Relaxed structures: Pnma PdGe(011) on R-3m Y2C(10-14)

3 cells of PdGe(011) on 5 of Y2C(10-14), with [01-1] along [20-2-1]; the film is strained by +4.4% and +2.4% in the plane and −3.6% along its normal. The learned potential PET-MAD placed the film on the substrate, for up to three pairs of terminations. DFT then relaxed up to 6 Å on each side of the interface, with the rest of the substrate held and the rest of the film rigid, and the same atoms of each slab alone.

The interface (25 C, 48 Ge, 48 Pd and 50 Y atoms), relaxed in r2SCAN+rVV10:
171
Lattice="0 7.3896 0 -18.0509 0 0 0 0 35.84" pbc="T T F"
Y -16.25 6.113 6.553
Y -12.64 6.113 6.553
Y -9.03 6.113 6.553
Y -5.42 6.113 6.553
Y -1.809 6.113 6.553
C -14.445 0.276 6.799
C -10.835 0.276 6.799
C -7.225 0.276 6.799
C -3.615 0.276 6.799
C -0.004 0.276 6.799
Y -16.245 1.993 6.781
Y -12.635 1.993 6.781
Y -9.025 1.993 6.781
Y -5.415 1.993 6.781
Y -1.805 1.993 6.781
Y -14.441 0.418 9.195
Y -10.831 0.418 9.195
Y -7.22 0.418 9.195
Y -3.61 0.418 9.195
Y 0 0.418 9.195
C -16.249 2.117 9.213
C -12.639 2.117 9.213
C -9.028 2.117 9.213
C -5.418 2.117 9.213
C -1.808 2.117 9.213
Y -14.441 3.819 9.298
Y -10.831 3.819 9.298
Y -7.221 3.819 9.298
Y -3.611 3.819 9.298
Y -0.001 3.819 9.298
Y -16.246 2.161 11.694
Y -12.636 2.161 11.694
Y -9.025 2.161 11.694
Y -5.415 2.161 11.694
Y -1.805 2.161 11.694
C -14.441 3.862 11.794
C -10.831 3.862 11.794
C -7.22 3.862 11.794
C -3.61 3.862 11.794
C 0 3.862 11.794
Y -16.246 5.563 11.894
Y -12.636 5.563 11.894
Y -9.025 5.563 11.894
Y -5.415 5.563 11.894
Y -1.805 5.563 11.894
Y -14.45 3.896 14.222
Y -7.221 3.92 14.247
Y -3.601 3.923 14.244
Y -10.837 3.904 14.286
Y -0.009 3.915 14.276
C -12.62 5.583 14.324
Y -14.438 7.303 14.314
C -16.278 5.594 14.354
C -9.038 5.584 14.431
C -5.398 5.63 14.356
C -1.82 5.61 14.437
Y -7.255 7.285 14.443
Y -10.838 7.286 14.523
Y -3.568 7.34 14.471
Y -0.042 7.288 14.512
C -14.447 0.049 16.605
Y -5.431 1.769 16.712
C -7.254 0.006 16.807
Y -12.767 5.709 16.819
Y -5.299 5.704 16.818
C -10.931 0.008 16.88
C -0.044 -0.001 16.902
C -3.587 0.148 16.886
Y -16.213 1.627 16.879
Y -16.164 5.73 16.87
Y -8.988 5.684 17.011
Y -1.878 5.78 17.022
Y -12.817 1.683 17.116
Y -9.005 1.671 17.189
Y -1.858 1.751 17.361
Ge -10.852 3.619 18.623
Ge -6.575 7.353 18.668
Ge -4.61 3.528 18.762
Ge -16.9 3.596 18.8
Ge -17.768 7.268 18.891
Ge -11.282 7.281 18.856
Pd -4.116 0.927 19.196
Pd -6.671 4.971 19.53
Pd -15.759 1.304 19.749
Pd -12.721 4.962 19.653
Pd -0.716 4.982 19.68
Pd -6.728 2.122 19.786
Pd -9.62 1.375 19.921
Pd -12.637 1.984 19.95
Pd -3.696 5.579 19.905
Pd -15.84 5.703 19.906
Pd -0.566 2.038 19.965
Pd -9.813 5.643 20.002
Ge -13.844 7.189 20.399
Ge -1.956 7.305 20.416
Ge -2.563 3.436 20.462
Ge -14.614 3.527 20.452
Ge -8.566 3.585 20.513
Ge -7.921 7.147 20.737
Ge -4.893 1.844 21.569
Ge -5.528 5.579 21.703
Ge -17.601 5.636 21.836
Ge -11.642 5.62 21.84
Ge -16.904 1.938 21.899
Ge -10.948 1.988 21.921
Pd -6.705 3.455 22.415
Pd -3.702 7.148 22.402
Pd -12.847 3.49 22.491
Pd -0.76 3.47 22.498
Pd -15.695 7.167 22.462
Pd -9.756 7.165 22.518
Pd -12.759 0.398 22.722
Pd -0.767 0.375 22.705
Pd -3.72 3.988 22.709
Pd -15.759 4.108 22.748
Pd -6.655 0.33 22.813
Pd -9.729 4.083 22.769
Ge -14.6 1.938 23.548
Ge -2.577 1.897 23.547
Ge -1.922 5.612 23.537
Ge -8.516 1.937 23.556
Ge -13.926 5.649 23.554
Ge -7.879 5.584 23.568
Ge -16.88 0.225 24.678
Ge -10.863 0.225 24.678
Ge -4.846 0.225 24.678
Ge -17.64 3.921 24.678
Ge -11.623 3.921 24.678
Ge -5.606 3.921 24.678
Pd -12.714 1.752 25.465
Pd -6.697 1.752 25.465
Pd -0.68 1.752 25.465
Pd -15.786 5.447 25.466
Pd -9.769 5.447 25.466
Pd -3.752 5.447 25.466
Pd -15.798 2.405 25.722
Pd -9.781 2.405 25.722
Pd -3.764 2.405 25.722
Pd -12.705 6.101 25.717
Pd -6.688 6.101 25.717
Pd -0.671 6.101 25.717
Ge -14.602 0.228 26.413
Ge -8.585 0.228 26.413
Ge -2.568 0.228 26.413
Ge -13.9 3.921 26.413
Ge -7.883 3.921 26.413
Ge -1.866 3.921 26.413
Ge -17.613 2.363 27.743
Ge -11.596 2.363 27.743
Ge -5.579 2.363 27.743
Ge -16.902 6.056 27.739
Ge -10.885 6.056 27.739
Ge -4.868 6.056 27.739
Pd -12.839 0.188 28.241
Pd -6.822 0.188 28.241
Pd -0.805 0.188 28.241
Pd -15.658 3.882 28.246
Pd -9.64 3.882 28.246
Pd -3.624 3.882 28.246
Pd -15.7 0.91 28.5
Pd -9.683 0.91 28.5
Pd -3.666 0.91 28.5
Pd -12.797 4.604 28.495
Pd -6.78 4.604 28.495
Pd -0.763 4.604 28.495
Ge -13.826 2.388 29.286
Ge -7.809 2.388 29.286
Ge -1.792 2.388 29.286
Ge -14.668 6.085 29.285
Ge -8.651 6.085 29.285
Ge -2.634 6.085 29.285

The strained slab of Pnma PdGe(011) alone (48 Ge and 48 Pd atoms), relaxed in r2SCAN+rVV10:
96
Lattice="0 7.3896 0 -18.0509 0 0 0 0 24" pbc="T T F"
Ge -16.868 3.407 6.782
Ge -10.851 3.407 6.782
Ge -4.834 3.407 6.782
Ge -17.692 7.102 6.781
Ge -11.675 7.102 6.781
Ge -5.658 7.102 6.781
Pd -15.832 1.184 7.634
Pd -9.814 1.184 7.634
Pd -3.797 1.184 7.634
Pd -12.712 4.879 7.633
Pd -6.695 4.879 7.633
Pd -0.678 4.879 7.633
Pd -12.672 1.936 7.82
Pd -6.656 1.936 7.82
Pd -0.638 1.936 7.82
Pd -15.871 5.63 7.821
Pd -9.854 5.631 7.821
Pd -3.837 5.63 7.821
Ge -14.632 3.432 8.323
Ge -8.615 3.432 8.324
Ge -2.598 3.432 8.323
Ge -13.911 7.127 8.324
Ge -7.894 7.127 8.324
Ge -1.877 7.127 8.324
Ge -16.957 1.867 9.723
Ge -10.94 1.867 9.723
Ge -4.923 1.867 9.723
Ge -17.605 5.562 9.723
Ge -11.588 5.562 9.723
Ge -5.571 5.562 9.723
Pd -12.808 3.408 10.355
Pd -6.792 3.408 10.355
Pd -0.775 3.408 10.355
Pd -15.736 7.103 10.356
Pd -9.719 7.103 10.356
Pd -3.703 7.103 10.356
Pd -12.785 0.301 10.624
Pd -6.768 0.301 10.624
Pd -0.751 0.301 10.624
Pd -15.76 3.996 10.623
Pd -9.744 3.996 10.623
Pd -3.726 3.996 10.623
Ge -14.607 1.86 11.434
Ge -8.59 1.86 11.434
Ge -2.573 1.86 11.434
Ge -13.938 5.554 11.432
Ge -7.922 5.554 11.432
Ge -1.905 5.554 11.432
Ge -16.901 0.152 12.571
Ge -10.884 0.152 12.571
Ge -4.868 0.152 12.571
Ge -17.661 3.848 12.57
Ge -11.644 3.848 12.57
Ge -5.627 3.848 12.57
Pd -12.735 1.68 13.358
Pd -6.718 1.68 13.358
Pd -0.701 1.68 13.358
Pd -15.808 5.375 13.358
Pd -9.791 5.375 13.358
Pd -3.774 5.375 13.358
Pd -15.819 2.333 13.615
Pd -9.802 2.333 13.615
Pd -3.785 2.333 13.615
Pd -12.726 6.028 13.61
Pd -6.709 6.028 13.61
Pd -0.692 6.028 13.61
Ge -14.623 0.155 14.305
Ge -8.606 0.155 14.305
Ge -2.589 0.155 14.305
Ge -13.921 3.849 14.306
Ge -7.904 3.849 14.306
Ge -1.887 3.849 14.306
Ge -17.634 2.29 15.636
Ge -11.617 2.29 15.636
Ge -5.6 2.29 15.636
Ge -16.923 5.983 15.632
Ge -10.906 5.983 15.632
Ge -4.889 5.983 15.632
Pd -12.861 0.115 16.133
Pd -6.844 0.115 16.133
Pd -0.827 0.115 16.133
Pd -15.679 3.809 16.139
Pd -9.662 3.809 16.139
Pd -3.645 3.809 16.139
Pd -15.722 0.837 16.392
Pd -9.705 0.837 16.392
Pd -3.688 0.837 16.392
Pd -12.818 4.531 16.388
Pd -6.801 4.531 16.388
Pd -0.784 4.531 16.388
Ge -13.847 2.316 17.179
Ge -7.83 2.316 17.179
Ge -1.813 2.316 17.179
Ge -14.689 6.012 17.178
Ge -8.672 6.012 17.178
Ge -2.655 6.012 17.178
